Relaxed structures: amorphous Al46B27Mg14Si13 oxynitride with 6% N

A learned potential made each cell by melting and quenching, and DFT then relaxed it at 0 K.

A cell of the glass, with its volume free (Al19B11Mg6N4O55Si5), relaxed in r2SCAN+rVV10:
100
Lattice="10.3506 0 0 0 10.3506 0 0 0 10.3506" pbc="T T T"
Al 1.982 5.196 0.12
Al 3.87 0.71 0.157
O 1.655 6.997 0.245
Si 10.34 2.814 0.331
O 4.676 2.353 0.43
O 5.594 7.795 0.442
O 0.252 1.22 0.592
Mg 4.479 6.067 0.919
O 6.989 2.153 0.968
B 5.737 3.02 0.97
Si 1.409 0.194 1.086
N 5.805 4.402 1.218
O 9.799 3.601 1.609
O 2.738 5.003 1.649
Al 9.305 5.291 1.618
O 2.526 1.226 1.671
Al 5.743 8.98 1.738
O 4.562 10.273 1.697
O 0.903 9.199 1.767
Al 1.533 7.545 2.043
O 3.348 7.468 2.253
B 6.567 4.66 2.375
O 0.195 6.283 2.439
O 7.794 5.256 2.551
Al 7.14 1.248 2.706
N 7.158 9.767 2.695
Al 3.875 1.191 2.871
O 5.994 7.567 3.01
O 5.561 1.812 3.247
Al 2.949 4.631 3.278
O 3.735 3.073 3.361
O 6.038 4.187 3.6
Al 4.36 7.279 3.662
Si 7.317 8.425 3.73
O 8.083 2.209 3.866
B 5.126 3.053 3.894
O 10.062 0.184 3.968
N 8.916 7.9 4.066
O 1.113 7.987 4.05
Al 10.162 6.467 4.214
O 3.434 0.453 4.398
O 1.555 4.691 4.37
O 3.763 5.799 4.387
Si 10.159 9.012 4.391
Mg 7.739 4.13 4.543
B 0.377 3.989 4.584
O 9.581 4.777 4.566
Al 9.445 1.6 4.728
O 0.423 2.678 4.791
O 3.909 8.462 4.841
B 3.363 9.696 5.134
O 6.643 8.271 5.251
N 4.992 3.038 5.404
Mg 2.357 7.42 5.56
Mg 2.744 4.255 6.036
B 4.321 1.99 6.142
O 0.411 6.596 6.054
O 10.31 9.197 6.079
B 5.387 4.117 6.238
O 6.635 4.699 6.255
O 2.594 9.575 6.289
O 7.82 10.23 6.338
O 8.956 1.872 6.562
O 3.007 2.286 6.58
Si 7.302 8.689 6.636
O 4.975 0.956 6.678
O 0.964 4.303 6.995
B 8.058 0.993 7.073
B 1.004 5.673 7.133
O 2.458 6.127 7.057
Al 1.156 10.018 7.099
O 4.44 4.502 7.22
Al 10.099 7.748 7.285
O 8.381 7.787 7.374
O 1.186 1.31 7.727
Mg 10.201 2.95 7.732
O 6.12 8.952 7.715
B 2.503 1.772 7.793
Al 5.722 0.293 8.029
Al 6.846 5.111 8.016
O 8.586 5.07 8.133
Al 3.939 6.092 8.109
O 7.329 1.136 8.282
O 0.856 8.756 8.305
O 0.269 6.233 8.355
O 5.721 6.454 8.385
O 3.604 7.799 8.723
O 3.28 1.797 8.878
O 6.391 3.588 8.853
B 9.444 5.671 8.992
Al 5.298 8.189 9.132
Mg 4.391 3.468 9.162
O 9.21 2.69 9.463
Al 2.096 8.302 9.495
O 5.015 10.121 9.491
Al 7.499 2.455 9.591
O 3.516 5.191 9.569
O 1.122 3.737 9.945
O 2.367 9.938 10.181
O 9.268 5.813 10.306

A cell of the glass, with its volume free (Al18B11Mg6N3O55Si5), relaxed in r2SCAN+rVV10:
98
Lattice="10.3425 0 0 0 10.3425 0 0 0 10.3425" pbc="T T T"
N 6.883 2.944 0.122
O 4.218 3.157 0.062
B 1.927 6.134 0.203
B 7.159 7.853 0.186
O 7.282 6.526 0.303
Al 1.022 3.394 0.416
O 0.073 8.44 0.721
Al 8.471 3.214 0.901
Mg 3.278 1.565 0.957
Si 5.501 3.289 1.04
O 6.865 8.756 1.124
O 0.989 6.294 1.231
O 3.474 9.973 1.28
B 0.239 7.395 1.577
O 5.629 4.696 1.822
Al 7.024 5.682 1.8
O 9.088 1.837 1.851
N 1.222 2.487 2.029
O 8.32 4.531 2.123
B 0.077 1.609 2.215
O 4.971 2.2 2.206
O 3.615 7.63 2.335
Si 3.57 9.218 2.674
O 9.966 7.451 2.8
Al 6.741 8.726 2.85
O 0.029 0.535 3.09
B 2.986 6.703 3.153
O 6.814 6.915 3.159
O 3.404 5.452 3.279
O 5.12 9.37 3.433
Al 8.58 1.056 3.698
O 7.764 9.774 3.75
O 7.307 2.402 3.798
Al 1.159 3.041 3.834
Al 8.312 3.914 3.807
O 2.607 9.835 3.774
Al 5.527 2.385 3.873
O 1.955 7.236 3.896
O 9.828 3.272 4.161
B 6.521 6.079 4.314
Si 0.409 7.442 4.252
Al 1.092 0.051 4.448
O 7.346 5.089 4.615
B 4.944 9.961 4.779
O 5.093 0.952 4.851
Al 3.664 4.905 4.929
O 1.561 1.677 4.976
O 4.679 3.447 5.002
O 1.962 4.08 5.011
O 5.358 6.322 4.998
O 0.184 8.91 4.977
O 10.297 6.272 5.224
O 9.144 0.891 5.375
Mg 8.524 9.316 5.613
N 4.679 9.12 5.882
Al 1.214 5.449 6.166
O 2.984 5.919 6.223
Al 5.551 7.578 6.205
O 7.342 7.831 6.315
Mg 4.25 1.968 6.372
Al 1.388 2.727 6.445
O 3.05 0.304 6.928
B 3.731 9.453 6.944
Al 9.189 1.346 7.049
O 0.462 4.082 7.016
O 0.568 1.421 7.469
O 2.852 2.778 7.514
O 8.16 10.244 7.461
O 1.025 6.519 7.714
O 8.325 2.648 7.837
O 5.679 6.721 7.808
Al 7.494 6.997 7.868
O 5.483 1.929 7.989
Mg 2.979 6.718 8.022
O 3.584 8.559 7.963
O 6.526 4.626 8.131
O 9.032 6.194 8.111
B 10.186 7 8.085
B 5.405 5.372 8.166
Mg 9.435 4.216 8.296
Al 2.138 1.058 8.405
O 4.144 5.056 8.497
O 10.016 8.315 8.455
Al 6.803 2.957 8.639
B 5.186 0.918 8.902
Si 7.713 9.963 8.974
Al 3.16 3.667 9.098
O 7.404 8.31 9.177
O 3.929 0.631 9.3
O 6.289 0.228 9.401
O 1.443 10.03 9.447
Si 0.04 9.299 9.702
O 1.972 2.308 9.758
O 9.057 10.276 9.848
Mg 3.184 9.059 9.867
O 2.614 7.12 9.977
O 2.019 4.785 10.131
O 9.763 3.709 10.175

A cell of the glass, with its volume free (Al19B11Mg5N4O56Si6), relaxed in r2SCAN+rVV10:
101
Lattice="10.3628 0 0 0 10.3628 0 0 0 10.3628" pbc="T T T"
O 7.888 8.819 0.027
O 3.39 9.072 0.167
Mg 0.725 6.424 0.331
O 3.685 4.323 0.455
Si 3.919 5.883 0.547
B 0.238 9.163 0.49
Al 2.672 2.913 0.61
O 0.997 10.321 0.573
B 6.698 2.263 0.736
O 5.372 2.154 0.772
Al 9.173 2.148 0.897
O 9.478 3.899 0.898
O 3.295 1.26 1.185
O 9.33 6.542 1.211
O 2.604 6.712 1.186
O 5.185 6.514 1.332
Al 8.404 7.994 1.439
B 4.638 1.23 1.497
O 7.599 1.657 1.569
O 9.852 9.081 1.697
Al 3.19 8.336 1.771
O 1.586 3.459 1.881
Al 9.107 5.107 2.118
O 10.055 1.433 2.264
O 5.217 0.439 2.386
O 7.476 4.737 2.461
Al 0.693 10.205 2.471
O 7.156 7.776 2.622
Si 5.683 7.17 2.766
O 2.136 9.239 2.843
O 4.556 8.388 2.963
B 1.043 3.772 3.097
N 0.048 4.811 3.344
Mg 6.883 1.407 3.414
O 5.708 3.114 3.507
B 9.784 1.422 3.667
Si 6.52 4.545 3.701
N 5.443 5.882 3.889
O 0.637 7.4 3.889
Al 4.473 10.115 3.924
O 3.623 1.446 4.089
N 0.38 0.475 4.249
O 8.71 1.994 4.236
O 1.371 3.003 4.231
O 6.136 0.05 4.617
Si 0.16 6.024 4.55
Al 4.402 2.886 4.66
Al 1.913 8.309 4.721
Al 2.001 1.289 4.799
O 3.439 4.356 4.904
O 3.165 7.073 4.915
O 7.276 4.274 5.108
Si 4.176 5.868 5.079
B 6.912 9.396 5.206
O 3.066 9.72 5.196
O 9.054 6.248 5.291
O 8.261 9.572 5.322
O 6.213 8.308 5.58
O 1.138 5.511 5.749
Al 9.908 9.944 5.658
Mg 8.849 3.223 5.847
Al 1.798 3.776 5.92
O 0.78 8.796 6.115
O 5.229 2.952 6.236
O 2.113 2.002 6.373
Al 6.424 4.658 6.626
B 8.706 6.339 6.621
N 4.885 5.811 6.685
O 4.581 0.763 6.943
O 0.087 3.636 6.905
Al 3.497 9.822 6.944
O 7.381 6.183 6.979
O 9.769 0.764 7.068
Al 5.889 7.49 7.081
B 5.018 1.976 7.2
O 7.582 3.53 7.484
O 4.256 8.333 7.53
O 2.387 4.436 7.574
Al 0.693 5.249 7.632
O 9.696 6.471 7.583
B 8.802 0.26 7.906
Al 3.416 5.795 7.851
Mg 0.381 8.178 7.939
Mg 0.92 2.11 7.974
O 1.981 6.922 8.225
O 8.876 9.298 8.266
O 7.772 1.005 8.406
O 6.702 8.252 8.421
O 2.391 9.803 8.388
O 5.483 2.309 8.46
Si 7.081 2.461 8.561
Al 3.206 8.152 8.964
B 7.734 8.733 9.064
O 4.09 6.472 9.387
O 2.208 2.009 9.513
O 0.412 4.828 9.469
O 9.972 2.458 9.631
O 0.422 8.216 9.948
Al 2.53 0.318 10.019
B 10.11 3.792 10.021
O 7.337 2.954 10.087

A cell of the glass, with its volume free (Al18B11Mg6N3O55Si5), relaxed in r2SCAN+rVV10:
98
Lattice="10.2413 0 0 0 10.2413 0 0 0 10.2413" pbc="T T T"
O 6.826 2.923 0
O 9.394 7.897 0.149
Mg 8.778 3.255 0.173
O 6.743 7.407 0.159
B 5.639 2.468 0.456
B 1.109 4.04 0.543
O 2.016 0.601 0.647
O 7.592 10.21 0.575
Al 5.088 7.736 0.761
O 3.73 9.019 0.788
O 2.388 3.94 1.026
Al 8.124 6.662 0.96
Al 9.091 0.488 1.196
Mg 3.268 2.047 1.223
O 0.051 3.843 1.399
Al 0.489 7.773 1.489
B 1.255 0.545 1.747
O 5.091 2.792 1.683
O 4.569 6.425 1.8
B 4.437 9.613 1.857
O 0.27 9.752 1.851
Mg 3.025 5.412 2.228
O 5.512 8.876 2.199
O 9.457 6.867 2.28
O 4.015 0.522 2.494
O 8.979 1.824 2.471
O 1.385 1.596 2.631
O 7.221 6.133 2.557
O 1.735 7.016 2.593
Al 0.174 2.864 2.846
Al 5.594 5.954 3.128
B 7.746 1.841 3.183
O 7.22 0.623 3.374
Al 5.456 3.044 3.409
O 7.205 3.031 3.48
O 4.638 4.558 3.593
Al 8.457 6.743 3.675
O 2.408 9.44 3.994
Al 1.988 7.736 4.121
O 0.375 3.925 4.17
Al 3.957 0.398 4.257
Al 6.937 9.597 4.481
N 8.336 8.386 4.558
O 0.309 0.054 4.689
B 1.655 0.157 4.674
O 5.037 1.79 4.654
O 5.988 6.803 4.724
O 3.403 7.083 4.823
O 5.096 9.283 4.815
O 8.767 5.687 5.093
O 2.53 1 5.315
Si 4.779 7.72 5.291
Si 9.702 9.032 5.316
O 0.651 7.792 5.403
Si 9.839 4.455 5.478
O 8.946 3.179 5.976
O 7.114 0.22 6.104
Al 5.97 1.603 6.179
Mg 7.422 6.733 6.255
O 6.692 3.067 6.665
O 9.344 9.714 6.747
N 0.553 4.986 6.793
B 7.985 3.295 6.946
O 4.921 7.685 6.903
Al 0.983 6.796 6.966
B 7.927 9.698 7.165
O 4.762 1.204 7.34
Mg 2.697 1.364 7.285
O 7.469 8.375 7.347
O 3.672 5.384 7.473
O 2.405 7.588 7.549
O 0.777 1.881 7.743
Al 1.221 3.606 7.902
Si 3.811 6.933 7.884
O 2.972 3.248 7.998
O 6.947 6.016 8.021
O 8.309 3.74 8.214
B 3.966 4.22 8.167
O 10.129 7.207 8.258
O 8.087 0.251 8.445
Al 9.936 0.715 8.554
Mg 9.348 5.457 8.633
Al 6.385 7.702 8.645
O 3.217 10.151 8.624
Si 4.761 0.436 8.793
O 5.05 4.127 8.939
O 0.554 9.479 9.022
Al 6.783 4.519 9.066
N 5.941 9.574 9.123
O 4.574 7.201 9.265
B 0.163 8.087 9.367
O 0.73 4.308 9.472
B 7.197 10.117 9.541
Al 2.275 9.359 9.883
O 4.751 1.589 10.014
O 9.671 1.514 10.141
O 8.179 5.17 10.225
O 1.466 7.772 10.216

A cell of the glass, with its volume free (Al19B11Mg5N4O56Si6), relaxed in r2SCAN+rVV10:
101
Lattice="10.526 0 0 0 10.526 0 0 0 10.526" pbc="T T T"
Al 3.956 0.591 0.103
O 4.887 9.562 0.298
Si 10.395 2.014 0.358
O 4.771 6.991 0.41
Al 1.418 4.568 0.578
O 10.317 7.777 0.583
Al 5.889 2.753 0.849
N 6.385 4.622 0.799
Al 4.537 5.209 0.922
Si 4.168 8.331 1.094
O 0.735 3.092 1.166
O 2.584 8.461 1.204
O 2.887 0.972 1.416
O 9.917 0.897 1.45
O 6.852 1.505 1.479
O 4.502 3.296 1.743
O 8.736 5.564 1.818
O 1.137 5.44 2.046
Si 7.332 4.991 2.228
Mg 10.175 6.727 2.188
O 4.038 5.575 2.616
O 4.801 8.326 2.673
B 10.167 0.94 2.806
Si 2.472 1.394 2.906
Al 7.203 0.921 3.036
O 6.811 9.734 3.026
O 7.421 3.646 3.136
O 2.417 3.064 3.233
O 0.917 0.939 3.282
Al 4.016 3.884 3.288
Al 1.107 4.251 3.348
O 6.603 6.072 3.35
B 5.958 8.848 3.432
Al 4.916 6.746 3.595
O 9.029 0.996 3.666
O 3.605 0.919 3.924
O 10.262 7.542 3.896
O 10.163 3.833 4.196
O 6.257 1.371 4.501
Al 8.439 3.833 4.501
O 5.992 8.043 4.566
O 4.822 4.004 4.847
O 1.641 5.158 4.774
O 4.121 6.25 5.117
Al 7.3 6.65 5.089
B 0.017 7.794 5.141
O 8.648 5.488 5.178
Al 9.094 1.281 5.549
B 5.008 5.173 5.514
Al 10.472 5.189 5.506
Al 4.063 1.09 5.611
B 6.564 2.062 5.622
O 10.182 8.98 5.831
N 7.856 2.685 5.851
Al 2.479 6.258 5.908
O 0.168 1.676 5.955
O 0.59 6.879 6.047
O 7.992 8.019 6.036
B 8.813 9.101 5.989
O 8.255 10.339 6.139
O 2.572 1.773 6.238
N 4.449 9.942 6.232
N 6.163 5.607 6.276
B 3.543 9.019 6.318
B 1.348 1.252 6.445
O 2.637 8.103 6.369
O 5.499 1.976 6.625
Mg 6.278 9.135 6.584
O 10.298 4.611 7.135
O 1.245 0.132 7.33
Mg 7.452 4.176 7.356
O 2.895 5.414 7.351
B 5.895 6.281 7.59
Mg 0.912 8.269 7.658
O 5.755 7.617 7.794
O 6.482 10.5 8.347
Al 5.805 1.62 8.381
Si 10.032 5.398 8.494
O 9.942 7.041 8.485
O 6.023 5.387 8.637
O 7.188 2.688 8.757
B 7.805 10.344 8.765
Si 1.472 0.286 8.928
O 8.55 4.936 8.938
O 8.664 0.849 9.002
Al 2.481 5.707 8.956
O 8.182 9.095 9.016
O 3.036 0.255 9.218
O 2.109 7.371 9.175
B 8.302 2.129 9.339
O 0.714 9.469 9.415
O 0.766 5.02 9.506
O 0.755 1.557 9.616
Mg 6.116 8.294 9.635
Al 9.089 7.848 9.85
O 5.041 1.874 9.969
Al 7.218 5.494 9.956
O 9.065 2.751 10.267
O 7.563 7.14 10.335
O 3.071 4.887 10.444
Al 1.372 8.24 10.501

A cell of the glass, with its volume free (Al19B10Mg6N3O55Si5), relaxed in r2SCAN+rVV10:
98
Lattice="10.433 0 0 0 10.433 0 0 0 10.433" pbc="T T T"
O 3.367 5.367 0.398
Mg 3.404 0.302 0.703
O 9.664 1.258 0.751
Al 0.395 10.287 0.824
O 7.329 0.684 0.91
O 8.459 4.75 0.945
Al 9.436 6.173 0.901
Al 4.986 4.951 0.992
Al 2.245 6.493 1.147
O 5.499 6.655 1.085
Mg 9.514 3.147 1.331
O 2.679 2.547 1.426
B 8.603 0.727 1.603
O 4.809 1.29 1.583
O 0.617 5.819 1.625
O 8.813 7.469 1.752
O 1.858 10.059 1.818
B 8.355 8.682 1.931
O 9.192 9.788 1.872
Al 6.022 0.09 2.05
O 4.576 9.279 2.044
O 7.006 8.906 2.191
Si 3.993 2.466 2.406
N 4.955 3.849 2.413
Al 5.584 7.78 2.379
N 2.797 7.335 2.675
O 8.473 1.473 2.869
Al 2.893 9.132 2.88
O 10.069 3.627 3.143
O 7.251 3.976 3.341
Al 0.657 5.003 3.288
B 5.892 3.815 3.485
O 2.378 5.158 3.75
B 2.725 6.566 3.827
O 6.157 0.343 3.883
O 3.804 1.935 3.939
O 5.735 7.119 4.011
Al 8.659 3.222 4.172
Al 7.864 0.591 4.271
O 3.113 9.703 4.512
O 8.641 6.629 4.576
O 8.848 9.615 4.697
O 5.5 3.822 4.82
Mg 6.999 5.447 4.813
Al 4.696 10.375 4.932
O 0.341 5.499 5.014
O 2.758 6.935 5.164
B 10.191 9.791 5.194
B 5.649 7.613 5.321
O 8.368 1.864 5.382
B 9.364 5.643 5.426
Al 4.218 2.779 5.488
O 8.672 4.43 5.487
O 0.272 8.562 5.507
O 0.25 0.525 5.589
Al 2.038 5.332 5.661
Al 8.954 7.963 5.705
O 5.305 8.85 5.672
O 2.591 3.52 5.986
Mg 2.216 8.731 6.069
O 6.141 6.587 6.193
O 4.675 1.139 6.284
Al 9.534 1.315 6.661
O 9.299 6.457 6.73
O 7.999 8.638 6.99
O 4.616 3.824 7.229
O 2.5 5.526 7.385
Si 3.022 4.029 7.543
B 6.132 6.315 7.578
B 7.635 9.738 7.654
O 8.53 0.391 7.798
O 0.031 2.197 7.796
Al 5.227 0.721 7.957
O 6.944 5.174 7.969
O 0.025 4.707 8.087
N 2.09 9.484 8.09
Si 9.942 6.212 8.18
O 0.694 7.247 8.297
O 6.425 9.923 8.271
Al 5.876 3.747 8.403
O 5.356 6.942 8.409
O 6.148 2.07 8.545
O 2.747 3.166 8.835
Si 10.063 3.333 8.814
B 2.546 0.122 8.87
O 3.887 0.444 9.085
O 8.472 3.278 9.219
Si 1.334 8.432 9.174
Mg 7.696 1.296 9.446
O 8.98 6.274 9.519
Al 7.704 4.863 9.77
O 1.776 0.804 9.928
Mg 4.243 6.982 9.859
O 5.981 4.354 10.078
O 0.171 8.993 10.135
O 2.426 7.72 10.235
Al 1.998 2.615 10.265
O 0.423 3.358 10.253
